Relaxed structures from a DFT study of these cases:
- W on Ga's site with added H near the interface of amorphous HfO2 on amorphous InGa3Zn2O8
- W on Ga's site near the interface of amorphous HfO2 on amorphous InGa3Zn2O8

They can include metastable forms and reference structures, such as a clean host or a free molecule. Learned potentials proposed many of the starting structures, and made any amorphous part.

A periodic cell (Ga29HHf40In10O160WZn20, charge +4), relaxed in HSE06:
261
Lattice="11 0 0 0 11 0 0 0 25.96" pbc="T T T"
O 6.18 8.515 0.044
Ga 0.838 5.024 0.057
O 0.58 1.405 0.443
Ga 1.765 9.435 0.561
O 4.292 10.94 0.634
O 4.502 5.825 0.737
O 10.235 5.959 0.833
Zn 4.826 1.822 0.894
O 0.333 8.253 1.014
O 3.333 8.457 0.965
In 9.77 2.486 1.067
O 7.799 9.975 1.298
O 1.757 5.739 1.562
Zn 7.346 0.872 1.684
O 7.165 5.799 1.727
Zn 2.582 3.844 1.836
Zn 5.652 4.498 1.809
Zn 7.013 8.048 1.764
In 9.824 9.894 1.803
O 1.054 10.44 1.996
O 3.173 1.962 2.057
O 6.243 2.61 2.135
Ga 4.489 9.769 2.076
Ga 1.413 1.333 2.161
Ga 8.982 5.716 2.216
O 0.725 3.137 2.422
Ga 0.538 6.913 2.355
O 9.346 0.948 2.518
In 3.518 6.739 2.465
O 8.835 7.699 2.482
O 9.042 3.848 2.559
O 5.81 0.062 2.863
O 5.263 8.125 2.853
O 4.013 4.606 3
O 1.736 7.88 3.402
Zn 7.518 3.172 3.476
O 10.47 5.888 3.488
O 3.369 10.262 3.479
Zn 4.131 1.095 3.607
Ga 1.549 9.795 3.748
Ga 0.072 4.14 3.83
O 10.247 9.691 3.993
O 1.149 0.812 4.126
Ga 6.691 10.653 4.379
In 10.018 0.834 4.537
In 9.013 8.105 4.51
O 3.763 6.703 4.629
Ga 3.411 4.279 4.683
O 1.607 4.578 4.849
Ga 5.415 7.852 4.753
O 7.053 8.903 4.772
O 3.619 2.33 5.03
O 10.17 2.976 5.002
O 6.596 3.768 5.018
O 8.019 0.693 5.169
O 8.622 6.3 5.468
Ga 2.636 7.842 5.584
O 1.624 9.344 5.587
O 5.534 0.392 5.66
Ga 7.157 5.242 5.824
In 1.967 1.362 5.995
O 6.048 6.651 6.073
O 4.327 8.681 6.061
Zn 5.188 2.848 6.166
O 3.959 4.474 6.462
O 10.941 0.598 6.643
O 10.083 7.952 6.614
Zn 0.147 9.593 6.731
Ga 10.493 3.269 6.754
Zn 1.833 5.002 6.791
Ga 4.62 10.276 6.819
Ga 7.176 0.635 6.873
O 10.691 5.157 6.922
Zn 4.434 6.263 7.053
O 1.296 3.015 7.22
O 2.359 6.877 7.247
H 7 7.478 7.195
O 3.076 0.144 7.341
W 9.433 6.414 7.331
O 6.437 2.229 7.523
O 8.035 5.054 7.515
O 8.532 10.714 7.835
O 7.683 7.652 7.894
O 9.415 2.486 7.958
O 6.082 10.377 7.966
Ga 10.005 0.712 8.345
Ga 7.558 9.352 8.744
O 0.473 9.912 8.657
In 7.727 3.418 8.874
Ga 2.329 10.421 8.891
O 4.485 6.399 8.989
O 9.887 6.497 9.046
Zn 5.418 1.478 9.061
Zn 1.699 2.804 9.061
O 3.792 2.836 9.153
Ga 2.563 7.157 9.248
O 3.346 8.948 9.377
Ga 4.151 4.582 9.674
O 2.309 5.346 9.705
O 1.84 0.856 9.863
O 6.096 4.488 9.899
O 7.035 1.871 10.145
In 6.269 6.593 10.136
Ga 10.791 9.011 10.14
O 8.965 9.171 10.096
O 4.468 0.345 10.224
O 9.882 0.879 10.199
O 6.387 8.795 10.209
O 1.116 7.753 10.458
O 8.806 4.016 10.647
Ga 4.72 9.597 10.612
O 1.143 3.087 10.85
Ga 9.462 5.75 10.758
Ga 8.242 0.85 11.075
In 3.336 1.905 11.083
O 8.081 6.834 11.056
Zn 0.573 0.641 11.264
O 3.665 4.08 11.522
Ga 1.782 4.788 11.511
Ga 7.9 8.744 11.64
Zn 7.146 3.436 11.708
O 10.899 5.276 11.724
O 5.159 6.631 11.886
O 0.225 9.702 11.866
In 10.239 3.081 12.154
O 7.594 10.565 12.17
O 4.495 9.324 12.357
Ga 1.115 8.01 12.457
O 8.306 2.002 12.555
Ga 4.793 5.05 12.631
O 2.063 6.348 12.756
O 2.968 1.051 12.862
O 0.109 1.343 12.992
O 6.053 3.864 13.157
Zn 5.691 8.025 13.224
O 1.358 3.817 13.331
O 7.592 8.139 13.312
O 10.555 7.431 13.351
Zn 10.386 10.443 13.484
Zn 3.406 10.223 13.594
O 9.677 4.166 13.847
Hf 0.17 5.54 13.882
O 2.104 8.638 13.998
Hf 7.39 0.826 14.15
Hf 1.836 2.088 14.163
O 4.198 5.275 14.361
Zn 8.95 7.551 14.548
Hf 3.121 6.96 14.701
O 8.877 10.698 14.716
O 5.722 1.887 14.956
O 4.891 7.917 14.962
O 0.329 10.563 15.143
Hf 5.338 3.835 15.244
O 6.127 10.478 15.224
O 1.578 5.758 15.33
O 8.511 2.127 15.357
O 3.038 10.86 15.383
O 3.197 2.874 15.486
O 9.969 5.951 15.591
O 7.068 4.913 15.685
O 0.69 1.993 15.808
Hf 8.922 4.127 15.801
Hf 9.984 0.849 16.094
O 7.997 7.897 16.173
Hf 1.53 9.443 16.196
Hf 4.705 0.612 16.294
Hf 6.175 8.76 16.402
O 2.693 7.709 16.586
O 10.951 8.093 16.783
O 10.929 4.07 16.983
Hf 0.572 6.159 17.052
Hf 1.886 3.012 17.194
O 5.264 4.048 17.236
O 4.743 9.817 17.492
O 9.978 10.414 17.538
O 5.478 7.227 17.624
O 6.038 1.22 17.705
O 8.43 4.314 17.764
Hf 9.078 8.519 17.808
O 3.513 1.797 17.854
O 9.606 1.883 17.865
Hf 6.789 5.586 17.871
O 2.1 10.123 17.918
O 2.116 4.879 17.991
O 7.351 9.633 17.997
Hf 3.661 8.112 18.418
O 1.091 1.824 18.654
O 8.2 6.845 18.732
Hf 5.27 2.814 18.869
Hf 10.085 3.681 18.895
O 10.746 5.786 18.916
O 1.686 7.585 19.051
Hf 10.17 0.502 19.24
Hf 6.554 0.048 19.316
Hf 2.702 0.508 19.34
O 6.175 4.697 19.56
O 3.844 6.422 19.617
O 10.1 8.432 19.593
O 6.961 2.118 19.868
Hf 1.793 5.681 19.909
O 4.67 0.986 20.016
O 3.48 9.472 20.015
O 8.46 10.856 20.134
O 0.822 10.788 20.202
O 0.768 3.961 20.341
O 8.921 4.546 20.33
O 9.936 2.124 20.458
O 4.16 3.479 20.451
Hf 9.436 6.531 20.465
Hf 0.892 8.792 20.527
O 6.205 9.842 20.956
O 2.394 1.595 21.169
Hf 4.726 5.378 21.176
Hf 7.555 3.394 21.283
O 0.389 6.817 21.31
O 8.068 7.749 21.367
Hf 0.619 2.36 21.517
O 2.679 5.681 21.743
Hf 4.423 9.124 21.84
Hf 8.136 9.696 21.822
Hf 4.223 2.058 22.009
O 5.278 7.253 21.993
O 10.29 9.491 21.98
O 6.597 5.003 22.061
O 2.305 8.519 22.07
O 4.276 0.029 22.553
O 6.216 2.246 22.557
O 9.082 5.796 22.57
O 8.691 2.863 22.915
O 4.203 4.02 22.904
Hf 7.196 6.784 22.957
Hf 1.663 6.871 23.037
O 0.557 3.515 23.162
O 0.439 1.018 23.268
O 7.071 8.847 23.451
O 8.676 10.814 23.502
Hf 10.69 10.238 23.748
Hf 9.706 4.371 23.795
O 4.179 8.966 24.019
O 3.188 1.796 24.089
O 0.458 8.332 24.058
Hf 7.13 2.314 24.41
O 0.276 5.899 24.437
O 3.06 6.371 24.44
O 5.745 6.053 24.49
Hf 3.926 10.91 24.555
Hf 1.282 2.206 24.699
Hf 4.147 4.559 24.749
O 6.104 0.424 24.762
O 8.37 6.946 24.804
O 8.074 4.08 25.015
O 1.899 10.437 25.014
Hf 7.493 9.992 25.107
Hf 4.566 7.537 25.364
Hf 10.179 7.484 25.35
O 5.458 3.143 25.474
O 10.713 3.587 25.529
O 9.631 9.53 25.48
O 2.367 3.875 25.672
Zn 7.23 5.632 25.752
O 8.248 1.437 25.919

A periodic cell (Ga29HHf40In10O160WZn20, charge +4), relaxed in HSE06:
261
Lattice="11 0 0 0 11 0 0 0 25.96" pbc="T T T"
O 8.217 1.49 0.041
O 5.998 8.578 0.002
Ga 0.729 5.023 0.141
O 0.535 1.359 0.487
Ga 1.804 9.45 0.531
O 4.288 0.006 0.635
O 4.437 5.819 0.735
O 0.529 8.147 0.725
Zn 4.801 1.883 0.907
O 10.042 5.983 0.874
O 3.364 8.5 0.969
In 9.745 2.491 1.152
O 7.805 9.741 1.237
Zn 7.341 0.679 1.562
O 1.641 5.729 1.607
In 9.896 9.942 1.604
O 7.224 6.018 1.67
Zn 6.909 7.996 1.671
Zn 2.556 3.894 1.851
Zn 5.661 4.633 1.877
Ga 4.538 9.788 2.029
O 1.058 10.382 2.039
O 3.124 2.01 2.067
Ga 1.4 1.315 2.192
O 6.033 2.728 2.185
Ga 0.34 7.048 2.346
O 9.369 0.79 2.508
O 0.66 3.088 2.456
Ga 8.903 5.554 2.497
In 3.388 6.787 2.497
O 8.803 3.697 2.58
O 9.725 8.131 2.622
O 5.908 0.113 2.799
O 5.249 8.15 2.834
O 3.98 4.713 3.016
O 1.708 7.933 3.304
Zn 4.229 1.228 3.542
O 10.546 5.748 3.481
O 3.497 10.346 3.474
Zn 7.368 2.888 3.588
Ga 1.744 9.793 3.762
Ga 0.248 4.134 3.923
O 1.185 0.773 4.155
O 8.14 6.265 4.189
Ga 6.749 10.763 4.361
In 10.016 0.916 4.536
In 8.971 8.172 4.53
Ga 3.536 4.298 4.718
O 3.767 6.809 4.669
Ga 5.439 7.925 4.73
O 7.044 9.017 4.723
O 1.738 4.567 4.913
O 10 9.9 4.943
O 7.939 1.058 5.037
O 10.289 2.972 5.041
O 6.426 3.81 4.973
O 3.725 2.364 5.052
Ga 7.169 5.358 5.405
O 1.668 9.359 5.597
O 5.622 0.399 5.699
Ga 2.701 7.89 5.744
In 2.075 1.385 5.979
O 6.178 6.752 6.021
O 4.407 8.691 6.15
Zn 5.235 2.94 6.312
O 4.033 4.549 6.512
O 9.883 7.647 6.482
Zn 10.992 9.725 6.582
Ga 7.251 0.726 6.846
Ga 10.676 3.06 6.812
O 0.037 0.933 6.862
Zn 1.964 5.004 6.864
O 10.792 5.061 6.898
Ga 4.719 10.295 6.854
Zn 4.612 6.316 7.039
O 8.135 5.137 7.088
O 3.17 0.174 7.331
O 1.503 3.067 7.257
O 2.399 6.896 7.32
H 7.048 7.423 7.31
W 9.535 6.203 7.449
O 6.501 2.256 7.575
O 8.642 10.745 7.725
O 6.154 10.42 8.027
O 9.461 2.665 8.098
O 7.635 7.575 8.094
Ga 9.952 0.863 8.476
O 0.583 9.726 8.484
Ga 7.662 9.404 8.755
Ga 2.328 10.341 8.77
Zn 1.971 2.592 9.016
O 4.598 6.474 8.956
Zn 5.601 1.274 9.108
In 7.734 3.276 9.108
O 10.008 6.303 9.14
O 4.009 2.766 9.173
Ga 2.728 7.171 9.242
O 3.489 9.011 9.364
Ga 4.325 4.554 9.614
O 6.242 4.579 9.655
O 2.528 5.331 9.692
O 7.457 1.344 9.815
O 2.025 0.734 9.874
O 9.12 9.023 9.937
In 6.411 6.669 10.014
Ga 10.938 8.928 10.036
O 10.142 0.978 10.318
O 6.543 8.879 10.321
O 1.26 7.665 10.408
O 4.819 0.422 10.586
Ga 4.8 9.613 10.659
O 1.496 3.064 10.82
Ga 9.554 5.627 10.848
O 8.885 3.872 10.865
In 3.502 1.913 11.145
O 8.19 6.726 11.091
Ga 8.445 0.767 11.197
Zn 0.905 0.405 11.428
Ga 2.009 4.82 11.443
O 3.881 4.054 11.53
Ga 8.133 8.579 11.619
O 0.079 5.138 11.65
O 5.314 6.578 11.802
O 0.335 9.571 11.797
In 10.65 2.978 11.913
O 8.521 10.282 12.226
Ga 1.117 7.936 12.428
O 4.441 9.2 12.364
Ga 4.992 5.039 12.629
O 2.722 0.872 12.717
O 7.817 1.718 12.654
Zn 7.896 3.674 12.669
O 2.102 6.279 12.76
O 10.993 1.256 12.982
O 10.536 7.256 13.226
Zn 5.711 7.965 13.188
O 7.596 8.061 13.298
O 1.284 3.629 13.387
O 6.208 3.954 13.387
Zn 10.09 10.412 13.406
Zn 3.359 10.14 13.563
O 9.534 4.108 13.684
Hf 0.179 5.39 13.827
O 2.044 8.575 14.028
Hf 1.771 1.852 14.247
O 4.16 5.236 14.295
Hf 7.231 0.897 14.399
Zn 8.916 7.43 14.532
Hf 3.088 6.912 14.696
O 4.87 7.847 14.935
O 0.155 10.481 15.027
O 8.631 10.688 15.004
O 5.558 1.915 15.076
O 5.888 10.457 15.189
Hf 5.244 3.872 15.316
O 1.536 5.693 15.308
O 2.86 10.968 15.265
O 8.441 2.192 15.43
O 3.072 2.833 15.494
O 9.943 5.877 15.509
O 7.011 4.936 15.798
O 0.604 1.889 15.866
Hf 8.873 4.14 15.883
Hf 9.885 0.79 16.143
Hf 1.384 9.403 16.136
O 7.937 7.833 16.163
Hf 4.527 0.575 16.345
Hf 6.126 8.742 16.361
O 2.608 7.688 16.564
O 10.87 8.036 16.724
O 10.847 4.029 16.973
Hf 0.536 6.12 17.033
Hf 1.8 2.977 17.197
O 5.147 4.09 17.289
O 4.677 9.796 17.482
O 5.421 7.237 17.617
O 10.033 10.357 17.568
O 5.954 1.219 17.67
O 8.382 4.294 17.815
Hf 9.018 8.498 17.783
O 2.068 10.137 17.813
O 3.43 1.777 17.86
O 9.511 1.829 17.916
Hf 6.718 5.593 17.9
O 7.317 9.647 17.919
O 2.047 4.853 17.967
Hf 3.587 8.091 18.397
O 1.01 1.813 18.678
O 8.14 6.835 18.734
Hf 5.207 2.797 18.881
Hf 10.041 3.632 18.936
O 10.679 5.739 18.89
O 1.61 7.551 19.004
Hf 6.484 0.034 19.265
Hf 2.643 0.461 19.337
Hf 10.124 0.464 19.276
O 6.126 4.667 19.585
O 3.776 6.394 19.596
O 10.048 8.374 19.556
O 6.898 2.096 19.867
Hf 1.736 5.655 19.891
O 4.613 0.951 19.987
O 3.385 9.445 19.995
O 8.38 10.828 20.091
O 0.804 10.732 20.164
O 0.721 3.935 20.34
O 8.899 4.512 20.394
O 9.908 2.08 20.503
O 4.094 3.439 20.454
Hf 9.389 6.504 20.455
Hf 0.845 8.748 20.512
O 6.124 9.768 20.835
O 2.354 1.54 21.176
Hf 4.661 5.34 21.176
Hf 7.486 3.358 21.309
O 0.329 6.767 21.284
O 8.019 7.694 21.36
Hf 0.601 2.342 21.541
O 2.611 5.629 21.719
Hf 8.043 9.644 21.742
Hf 4.379 9.088 21.842
O 10.229 9.501 21.862
Hf 4.173 2.032 22.03
O 5.196 7.199 21.971
O 2.266 8.45 22.032
O 6.544 4.979 22.066
O 4.298 0.003 22.546
O 6.171 2.219 22.573
O 9.014 5.807 22.706
O 8.644 2.809 22.93
O 4.156 4.006 22.904
Hf 1.603 6.817 23.024
Hf 7.098 6.769 22.965
O 0.553 3.483 23.186
O 0.388 1.003 23.276
O 6.822 8.856 23.291
O 8.617 10.676 23.444
Hf 10.634 10.203 23.657
Hf 9.686 4.303 23.804
O 0.351 8.289 23.909
O 4.059 8.938 23.997
O 3.17 1.767 24.064
Hf 7.095 2.276 24.439
O 3.01 6.324 24.401
O 0.222 5.863 24.471
O 5.725 6.049 24.512
Hf 3.952 10.888 24.556
Hf 1.267 2.153 24.744
O 6.169 0.333 24.772
Hf 4.102 4.52 24.765
O 8.21 7.298 24.838
O 8.035 4.108 24.994
Hf 7.459 9.769 25.015
O 1.916 10.489 25.009
Hf 10.159 7.465 25.317
O 5.429 3.09 25.405
Hf 4.462 7.497 25.354
O 9.672 9.575 25.44
O 10.673 3.554 25.563
O 2.32 3.85 25.681
Zn 7.318 5.706 25.73

A periodic cell (Ga29HHf40In10O160WZn20, charge +3, net moment 1 μB), relaxed in HSE06:
261
Lattice="11 0 0 0 11 0 0 0 25.96" pbc="T T T"
Ga 0.83 5.018 0.048
O 6.188 8.508 0.035
O 0.584 1.414 0.437
Ga 1.765 9.437 0.558
O 4.299 10.953 0.632
O 4.491 5.826 0.744
O 10.221 5.958 0.814
Zn 4.825 1.837 0.91
O 0.329 8.255 0.975
O 3.34 8.47 0.95
In 9.771 2.491 1.075
O 7.793 9.985 1.284
O 1.753 5.736 1.535
Zn 7.347 0.883 1.691
O 7.16 5.815 1.728
Zn 7.014 8.06 1.776
In 9.818 9.892 1.805
Zn 2.569 3.862 1.851
Zn 5.64 4.527 1.853
O 1.055 10.449 1.975
O 3.17 1.982 2.061
O 6.238 2.632 2.126
Ga 4.491 9.778 2.081
Ga 1.413 1.337 2.166
Ga 8.977 5.722 2.22
Ga 0.527 6.913 2.321
O 0.709 3.142 2.414
O 9.332 0.955 2.514
O 9.022 3.852 2.549
In 3.497 6.766 2.49
O 8.848 7.714 2.466
O 5.264 8.134 2.85
O 5.811 0.074 2.871
O 3.994 4.636 3.025
O 1.728 7.894 3.321
Zn 7.512 3.179 3.492
O 10.474 5.885 3.458
O 3.356 10.266 3.465
Zn 4.117 1.088 3.619
Ga 1.526 9.78 3.734
Ga 0.059 4.14 3.839
O 10.279 9.703 3.944
O 1.151 0.82 4.113
Ga 6.699 10.649 4.386
In 10.024 0.837 4.54
In 9.05 8.082 4.514
O 3.758 6.769 4.646
Ga 3.391 4.251 4.701
O 7.072 8.899 4.745
O 1.601 4.591 4.828
Ga 5.441 7.85 4.768
O 3.609 2.317 5.038
O 10.174 2.97 5.005
O 6.564 3.776 5.007
O 8.025 0.699 5.167
O 8.634 6.246 5.425
O 1.648 9.353 5.575
O 5.551 0.398 5.669
Ga 2.702 7.899 5.671
Ga 7.189 5.22 5.851
In 1.935 1.364 6.004
O 6.054 6.636 6.076
O 4.387 8.712 6.098
Zn 5.181 2.865 6.175
O 10.045 8.018 6.443
O 3.934 4.467 6.467
O 10.94 0.546 6.631
Zn 0.132 9.558 6.71
Ga 10.457 3.365 6.765
Zn 1.736 5.08 6.769
Ga 4.63 10.314 6.847
Ga 7.184 0.667 6.876
O 10.747 5.177 6.963
Zn 4.459 6.222 7.066
O 1.271 2.99 7.211
H 6.98 7.496 7.224
W 9.4 6.493 7.341
O 2.403 6.911 7.289
O 3.066 0.147 7.351
O 6.424 2.243 7.528
O 8.023 4.998 7.521
O 8.514 10.73 7.846
O 9.411 2.464 7.931
O 7.659 7.699 7.918
O 6.065 10.436 8.019
Ga 10.006 0.718 8.319
O 0.475 9.868 8.653
Ga 7.544 9.382 8.762
In 7.748 3.423 8.862
Ga 2.303 10.397 8.879
Zn 1.708 2.808 9.038
O 4.521 6.387 9
Zn 5.431 1.469 9.074
O 9.884 6.496 9.078
O 3.799 2.839 9.164
Ga 2.594 7.164 9.267
O 3.364 8.961 9.39
Ga 4.168 4.578 9.699
O 2.343 5.363 9.744
O 1.854 0.835 9.867
O 6.106 4.475 9.964
O 7.06 1.872 10.136
In 6.298 6.59 10.14
Ga 10.783 8.974 10.133
O 8.96 9.18 10.111
O 9.892 0.879 10.185
O 6.388 8.803 10.237
O 4.52 0.376 10.306
O 1.14 7.759 10.482
Ga 4.723 9.613 10.631
O 8.822 4.008 10.655
Ga 9.478 5.748 10.732
O 1.168 3.081 10.842
Ga 8.255 0.849 11.069
In 3.322 1.908 11.088
O 8.088 6.822 11.105
Zn 0.567 0.625 11.249
O 3.672 4.068 11.549
Ga 1.79 4.787 11.515
Ga 7.901 8.739 11.65
Zn 7.132 3.434 11.682
O 10.906 5.269 11.733
O 5.169 6.626 11.892
O 0.212 9.693 11.867
In 10.233 3.084 12.134
O 7.604 10.571 12.179
O 4.471 9.302 12.369
Ga 1.115 8.012 12.462
O 8.304 2.001 12.555
Ga 4.813 5.044 12.633
O 2.066 6.351 12.775
O 2.961 1.046 12.875
O 0.108 1.347 12.979
O 6.075 3.865 13.173
Zn 5.686 8.018 13.225
O 1.368 3.82 13.331
O 7.584 8.162 13.333
O 10.558 7.429 13.364
Zn 10.385 10.446 13.477
Zn 3.398 10.223 13.596
O 9.693 4.149 13.856
Hf 0.171 5.535 13.88
O 2.096 8.635 14.016
Hf 7.395 0.822 14.135
Hf 1.825 2.092 14.153
O 4.202 5.267 14.365
Zn 8.949 7.548 14.544
Hf 3.119 6.948 14.699
O 8.88 10.696 14.716
O 5.722 1.878 14.947
O 4.889 7.907 14.969
O 0.332 10.563 15.139
Hf 5.344 3.828 15.238
O 6.128 10.472 15.226
O 1.58 5.744 15.335
O 8.509 2.122 15.358
O 3.047 10.836 15.398
O 3.198 2.86 15.487
O 9.969 5.945 15.594
O 7.071 4.911 15.691
O 0.685 1.991 15.806
Hf 8.926 4.121 15.798
Hf 9.983 0.844 16.091
O 7.995 7.885 16.175
Hf 1.532 9.435 16.187
Hf 4.708 0.609 16.287
Hf 6.175 8.754 16.398
O 2.69 7.698 16.589
O 10.95 8.086 16.782
O 10.928 4.063 16.985
Hf 0.572 6.153 17.05
Hf 1.887 3.003 17.189
O 5.266 4.04 17.234
O 4.754 9.813 17.503
O 9.979 10.406 17.534
O 5.478 7.222 17.627
O 6.039 1.218 17.699
O 8.431 4.306 17.764
Hf 9.079 8.51 17.805
O 3.513 1.792 17.854
O 9.603 1.875 17.865
Hf 6.789 5.578 17.867
O 2.106 10.107 17.916
O 2.116 4.87 17.991
O 7.357 9.627 17.991
Hf 3.66 8.109 18.416
O 1.09 1.81 18.645
O 8.2 6.838 18.731
Hf 5.268 2.808 18.867
Hf 10.084 3.674 18.893
O 10.745 5.779 18.915
O 1.684 7.579 19.05
Hf 10.168 0.493 19.238
Hf 6.548 0.039 19.307
Hf 2.702 0.499 19.335
O 6.174 4.689 19.559
O 3.841 6.416 19.616
O 10.099 8.426 19.589
O 6.958 2.111 19.862
Hf 1.79 5.675 19.906
O 4.668 0.978 20.01
O 3.475 9.465 20.017
O 8.454 10.851 20.127
O 0.821 10.78 20.197
O 0.768 3.952 20.335
O 8.921 4.539 20.33
O 9.937 2.115 20.454
O 4.159 3.474 20.451
Hf 9.434 6.525 20.465
Hf 0.892 8.785 20.525
O 6.2 9.835 20.948
O 2.393 1.59 21.162
Hf 4.721 5.372 21.178
Hf 7.547 3.39 21.279
O 0.387 6.812 21.306
O 8.064 7.744 21.362
Hf 0.617 2.352 21.515
O 2.674 5.674 21.74
Hf 4.421 9.12 21.843
Hf 8.131 9.691 21.816
Hf 4.217 2.054 22.015
O 5.273 7.247 21.99
O 10.285 9.491 21.969
O 6.593 5 22.058
O 2.305 8.513 22.068
O 6.212 2.243 22.547
O 4.276 0.025 22.551
O 9.08 5.796 22.563
O 8.687 2.861 22.905
O 4.199 4.02 22.905
Hf 7.191 6.781 22.959
Hf 1.662 6.866 23.038
O 0.551 3.513 23.153
O 0.434 1.016 23.261
O 7.066 8.844 23.441
O 8.671 10.814 23.489
Hf 10.682 10.236 23.741
Hf 9.698 4.368 23.79
O 0.448 8.329 24.036
O 4.182 8.964 24.019
O 3.183 1.789 24.073
Hf 7.123 2.312 24.409
O 0.272 5.895 24.424
O 3.059 6.375 24.435
O 5.741 6.05 24.491
Hf 3.925 10.908 24.557
O 6.103 0.42 24.748
Hf 1.28 2.207 24.696
Hf 4.147 4.559 24.754
O 8.361 6.941 24.793
O 8.06 4.085 24.999
O 1.9 10.434 25.004
Hf 7.488 9.991 25.104
Hf 10.171 7.483 25.335
Hf 4.564 7.537 25.375
O 5.45 3.13 25.454
O 10.702 3.584 25.519
O 9.62 9.527 25.462
O 2.362 3.871 25.655
Zn 7.224 5.631 25.759
O 8.244 1.445 25.912
